Relaxed surfaces of AlGaAs2 (P-4m2)

Miller indices refer to the conventional cell with roughly a = 4.0 Å, c = 5.7 Å. A slab's termination, or an adsorbate's site, needn't be the most stable one. Unless it was free, the lattice is the bulk crystal's, which may come from another functional.

A (100) slab (4 Al, 8 As and 4 Ga atoms), relaxed in r2SCAN+rVV10 with the first 8 atoms held:
16
Lattice="4.0013 0 0 0 5.6515 0 0 0 27.9445" pbc="T T F"
Al 0 0 10.971
As 2.001 1.41 10.971
Ga 2.001 2.826 12.972
As 0 4.241 12.972
Al 0 0 14.973
As 2.001 1.41 14.973
Ga 2.001 2.826 16.973
As 0 4.241 16.973
As 2.001 1.578 6.747
Al 0 0.399 7.403
Ga 2.001 2.783 8.903
As 0 4.213 8.973
As 2.001 1.366 18.955
Al 0 5.604 19.044
Ga 2.001 3.213 20.507
As 0 4.384 21.187

A (112) slab (7 Al, 14 As and 7 Ga atoms), relaxed in r2SCAN+rVV10:
28
Lattice="5.6587 0 0 0 7.9975 0 0 0 25.94" pbc="T T F"
As 1.313 0.001 6.735
As 1.333 3.989 6.743
Ga 2.504 1.987 7.419
Al 2.493 6 7.423
Al 0.103 3.995 8.872
Ga 0.103 7.991 8.89
As 4.341 1.995 8.993
As 4.339 5.992 8.976
As 1.471 3.988 10.941
Al 2.904 1.994 10.992
Ga 2.902 5.987 10.986
As 1.48 7.991 10.954
As 4.328 1.99 12.972
Ga 0.088 3.989 12.97
As 4.328 5.987 12.968
Al 0.083 7.987 12.97
Al 2.904 5.983 14.948
Ga 2.902 1.99 14.954
As 1.471 3.989 14.999
As 1.48 7.983 14.986
As 4.341 5.982 16.947
As 4.339 1.985 16.964
Al 0.103 3.982 17.068
Ga 0.103 7.984 17.05
Al 2.493 1.977 18.517
Ga 2.504 5.99 18.521
As 1.333 3.988 19.197
As 1.313 7.976 19.205

A (001) slab (6 Al, 12 As and 6 Ga atoms), relaxed in r2SCAN+rVV10:
24
Lattice="5.6587 0 0 0 5.6587 0 0 0 30.8944" pbc="T T F"
Ga 2.829 0 8.161
As 4.439 1.609 8.272
As 1.22 4.049 8.272
Al 0 0 9.777
Al 2.829 2.829 9.777
As 1.416 1.413 11.208
As 4.243 4.245 11.208
Ga 2.829 0 12.623
Ga 0 2.829 12.621
As 4.244 1.415 14.038
As 1.415 4.244 14.038
Al 0 0 15.447
Al 2.829 2.829 15.447
As 1.415 1.415 16.856
As 4.244 4.244 16.856
Ga 2.829 0 18.273
Ga 0 2.829 18.272
As 4.245 1.416 19.686
As 1.413 4.243 19.686
Al 0 0 21.117
Al 2.829 2.829 21.117
As 1.609 1.22 22.622
As 4.049 4.439 22.622
Ga 0 2.829 22.733

A (210) slab (14 Al, 28 As and 14 Ga atoms), relaxed in r2SCAN+rVV10:
56
Lattice="8.9471 0 0 0 11.3029 0 0 0 26.466" pbc="T T F"
As 5.968 10.453 7.012
As 7.615 0.964 7.592
As 7.906 6.979 7.646
Ga 1.155 7.854 7.723
Al 2.841 6.115 8.329
Al 4.021 11.006 8.3
As 1.676 4.054 8.501
Ga 6.47 8.643 8.681
As 1.829 10 8.695
Ga 6.464 2.373 9.13
Al 8.946 5.629 9.461
Al 8.863 0.051 9.574
As 4.582 7.201 9.601
As 4.347 1.509 9.832
Ga 2.515 3.03 10.519
As 7.166 4.245 10.501
Ga 2.715 8.544 10.574
As 7.219 9.897 10.642
As 0.851 1.451 11.387
Al 5.349 5.678 11.37
As 0.902 7.051 11.379
Al 5.401 0 11.513
Ga 8.032 2.832 12.344
As 3.561 4.293 12.321
Ga 8.113 8.471 12.374
As 3.569 9.94 12.387
Al 1.759 0.082 13.226
Al 1.82 5.734 13.24
As 6.27 7.073 13.175
As 6.256 1.421 13.291
Ga 4.413 2.819 14.092
As 0.01 4.289 14.078
Ga 4.494 8.483 14.121
As 0.018 9.944 14.145
Al 7.125 5.651 14.953
Al 7.177 0.026 15.096
As 2.677 1.399 15.087
As 2.727 7.102 15.079
As 5.307 4.246 15.824
Ga 0.864 2.893 15.892
Ga 1.064 8.681 15.947
As 5.36 9.897 15.965
As 8.179 7.16 16.634
As 7.944 1.549 16.865
Al 3.663 5.702 16.892
Al 3.58 11.281 17.005
Ga 6.062 8.024 17.336
Ga 6.056 2.992 17.785
As 1.749 4.349 17.771
As 1.903 9.706 17.965
Al 0.737 0.464 18.137
Al 8.505 5.354 18.166
Ga 2.423 2.203 18.743
As 4.62 1.328 18.82
As 4.911 6.615 18.874
As 6.558 4.801 19.454
